Relaxed structures: monolayer SnO on Bi(01-12)

The learned potential PET-MAD placed the sheet on the contact. DFT then relaxed the sheet and the contact's outer planes.

The sheet on a slab of the contact (Bi54O28Sn28), relaxed in r2SCAN+rVV10:
110
Lattice="-7.5097 7.5097 0 -11.2646 -15.0195 0 0 0 26.2311" pbc="T T F"
Bi -13.541 -11.802 6.992
Bi -10.095 -10.666 7.004
Bi -7.283 -9.299 6.992
Bi -14.684 -8.997 7.004
Bi -11.872 -7.63 6.992
Bi -8.426 -6.494 7.004
Bi -16.461 -5.961 6.992
Bi -5.614 -5.127 6.992
Bi -13.016 -4.825 7.004
Bi -10.203 -3.458 6.992
Bi -6.758 -2.322 7.004
Bi -3.945 -0.955 6.992
Bi -11.347 -0.653 7.004
Bi -0.5 0.182 7.004
Bi -8.534 0.714 6.992
Bi -5.089 1.851 7.004
Bi -9.678 3.519 7.004
Bi -6.865 4.886 6.992
Bi -12.975 -12.008 10.13
Bi -11.306 -7.836 10.13
Bi -15.895 -6.167 10.13
Bi -5.048 -5.333 10.13
Bi -9.637 -3.664 10.13
Bi -14.226 -1.995 10.13
Bi -3.379 -1.161 10.13
Bi -7.968 0.508 10.13
Bi -6.299 4.68 10.13
Bi -10.162 -10.642 10.158
Bi -14.751 -8.973 10.158
Bi -8.493 -6.469 10.158
Bi -13.082 -4.801 10.158
Bi -6.824 -2.297 10.158
Bi -11.414 -0.628 10.158
Bi -0.566 0.206 10.158
Bi -5.155 1.875 10.158
Bi -9.745 3.543 10.158
Bi -11.785 -7.723 13.245
Bi -3.816 -1.05 13.248
Bi -13.428 -11.885 13.262
Bi -9.849 -10.665 13.329
Bi -7.141 -9.365 13.281
Bi -16.334 -6.002 13.263
Bi -5.486 -5.189 13.267
Bi -12.782 -4.884 13.325
Bi -10.074 -3.537 13.259
Bi -11.111 -0.714 13.335
Bi -0.235 0.156 13.329
Bi -8.408 0.635 13.255
Bi -9.407 3.485 13.308
Bi -6.702 4.837 13.274
Bi -14.49 -9.074 13.368
Bi -8.155 -6.523 13.353
Bi -6.52 -2.356 13.372
Bi -4.84 1.78 13.365
Sn -12.422 -11.593 16.814
Sn -16.172 -7.798 16.836
Sn -8.761 -3.986 16.822
Sn -5.117 3.596 16.818
Sn -12.393 -7.823 16.909
Sn -8.907 -7.724 16.894
Sn -16.145 -4.094 16.937
Sn -4.848 -4.148 16.921
Sn -12.639 -3.892 16.918
Sn -8.578 -0.347 16.919
Sn -5.049 -0.282 16.922
Sn -12.54 -0.236 16.874
Sn -1.39 -0.212 16.856
Sn -8.776 3.496 16.974
O -14.421 -11.477 17.812
O -18.187 -7.732 17.832
O -12.513 -5.842 17.938
O -6.799 -4.144 17.899
O -10.739 -3.848 17.936
O -10.519 -0.347 17.908
O -10.507 -11.697 18.017
O -12.361 -9.803 18.013
O -8.795 -9.651 17.996
O -14.216 -7.893 18.03
O -7.029 -7.654 17.958
O -8.908 -5.771 18.04
O -4.911 -2.273 18.022
O -8.626 1.528 18.041
O -5.117 1.742 17.96
O -8.88 5.48 18.043
O -12.574 -13.384 18.074
O -16.28 -9.58 18.102
O -16.117 -6.047 18.119
O -8.635 -2.23 18.116
O -12.629 -1.979 18.146
O -3.271 -0.172 18.147
O -6.969 3.627 18.144
O -4.917 -6.013 18.189
O -10.675 -7.759 18.288
O -14.392 -3.987 18.301
O -6.756 -0.351 18.274
O -10.523 3.383 18.264
Sn -10.606 -13.501 19.179
Sn -14.328 -9.733 19.157
Sn -6.934 -5.883 19.19
Sn -10.712 -5.761 19.222
Sn -10.624 -2.105 19.195
Sn -3.216 1.743 19.164
Sn -6.927 5.51 19.199
Sn -10.589 -9.759 19.253
Sn -14.289 -5.986 19.269
Sn -6.775 -2.301 19.25
Sn -3.144 -2.119 19.292
Sn -14.483 -2.014 19.273
Sn -10.522 1.459 19.272
Sn -6.84 1.655 19.279

The sheet on a slab of the contact (Bi72O28Sn28), relaxed in r2SCAN+rVV10:
128
Lattice="-7.5097 7.5097 0 -11.2646 -15.0195 0 0 0 29.6876" pbc="T T F"
Bi -13.474 -11.827 6.967
Bi -7.216 -9.323 6.967
Bi -11.805 -7.654 6.967
Bi -16.395 -5.986 6.967
Bi -5.547 -5.151 6.967
Bi -10.136 -3.482 6.967
Bi -3.878 -0.979 6.967
Bi -8.467 0.69 6.967
Bi -6.799 4.862 6.967
Bi -10.661 -10.46 7.317
Bi -15.251 -8.791 7.317
Bi -8.993 -6.288 7.317
Bi -13.582 -4.619 7.317
Bi -7.324 -2.116 7.317
Bi -11.913 -0.447 7.317
Bi -1.066 0.387 7.317
Bi -5.655 2.056 7.317
Bi -10.244 3.725 7.317
Bi -13.541 -11.802 9.985
Bi -7.283 -9.299 9.985
Bi -11.872 -7.63 9.985
Bi -16.461 -5.961 9.985
Bi -5.614 -5.127 9.985
Bi -10.203 -3.458 9.985
Bi -3.945 -0.955 9.985
Bi -8.534 0.714 9.985
Bi -6.865 4.886 9.985
Bi -10.095 -10.666 10.338
Bi -14.684 -8.997 10.338
Bi -8.426 -6.494 10.338
Bi -13.016 -4.825 10.338
Bi -6.758 -2.322 10.338
Bi -11.347 -0.653 10.338
Bi -0.5 0.182 10.338
Bi -5.089 1.851 10.338
Bi -9.678 3.519 10.338
Bi -12.975 -12.008 13.518
Bi -11.306 -7.836 13.518
Bi -15.895 -6.167 13.518
Bi -5.048 -5.333 13.518
Bi -9.637 -3.664 13.518
Bi -14.226 -1.995 13.518
Bi -3.379 -1.161 13.518
Bi -7.968 0.508 13.518
Bi -6.299 4.68 13.518
Bi -10.162 -10.642 13.809
Bi -14.751 -8.973 13.809
Bi -8.493 -6.469 13.809
Bi -13.082 -4.801 13.809
Bi -6.824 -2.297 13.809
Bi -11.414 -0.628 13.809
Bi -0.566 0.206 13.809
Bi -5.155 1.875 13.809
Bi -9.745 3.543 13.809
Bi -13.339 -11.904 16.541
Bi -7.044 -9.392 16.536
Bi -11.668 -7.745 16.538
Bi -9.995 -3.584 16.523
Bi -3.722 -1.05 16.538
Bi -8.318 0.593 16.538
Bi -6.644 4.774 16.533
Bi -16.244 -6.069 16.557
Bi -5.402 -5.224 16.567
Bi -9.771 -10.707 16.849
Bi -11.065 -0.738 16.847
Bi -0.225 0.12 16.839
Bi -14.406 -9.063 16.868
Bi -8.143 -6.551 16.862
Bi -12.734 -4.899 16.889
Bi -6.45 -2.36 16.856
Bi -4.806 1.79 16.886
Bi -9.375 3.443 16.869
Sn -10.742 -7.329 20.098
Sn -14.455 -3.465 20.148
Sn -7.057 0.305 20.11
Sn -14.393 -11.135 20.216
Sn -10.869 -11.066 20.247
Sn -6.854 -7.365 20.233
Sn -14.549 -7.184 20.162
Sn -10.589 -3.553 20.151
Sn -7.075 -3.573 20.229
Sn -3.324 -3.442 20.226
Sn -3.149 0.113 20.185
Sn -10.749 0.379 20.247
Sn -6.838 3.999 20.175
Sn -18.097 -7.319 20.309
O -8.936 -10.949 21.241
O -14.468 -9.136 21.207
O -8.818 -7.441 21.211
O -12.679 -7.177 21.245
O -12.452 -3.549 21.23
O -10.621 -1.616 21.225
O -7.145 -1.565 21.235
O -5.153 0.194 21.189
O -8.81 4.063 21.191
O -10.876 -9.132 21.345
O -10.638 -5.505 21.274
O -6.938 2.165 21.343
O -10.736 -12.925 21.44
O -6.98 -5.52 21.386
O -14.5 -5.235 21.375
O -5.284 -3.452 21.422
O -1.213 0.069 21.368
O -8.912 0.417 21.395
O -3.125 1.903 21.377
O -4.922 3.872 21.399
O -6.767 5.78 21.441
O -8.842 -3.588 21.545
O -14.374 -1.723 21.484
O -3.267 -1.661 21.52
O -12.504 0.23 21.538
O -10.803 2.306 21.476
O -12.688 -11.085 21.597
O -16.27 -7.218 21.574
Sn -12.556 -5.373 22.448
Sn -8.886 -9.178 22.489
Sn -12.687 -9.069 22.518
Sn -8.857 -5.548 22.529
Sn -12.46 -1.725 22.537
Sn -8.876 -1.572 22.523
Sn -5.241 -1.572 22.509
Sn -5.054 2.002 22.495
Sn -8.828 2.256 22.521
Sn -12.594 -13.036 22.62
Sn -16.198 -9.218 22.579
Sn -16.331 -5.277 22.579
Sn -5.149 -5.346 22.628
Sn -8.78 5.781 22.55
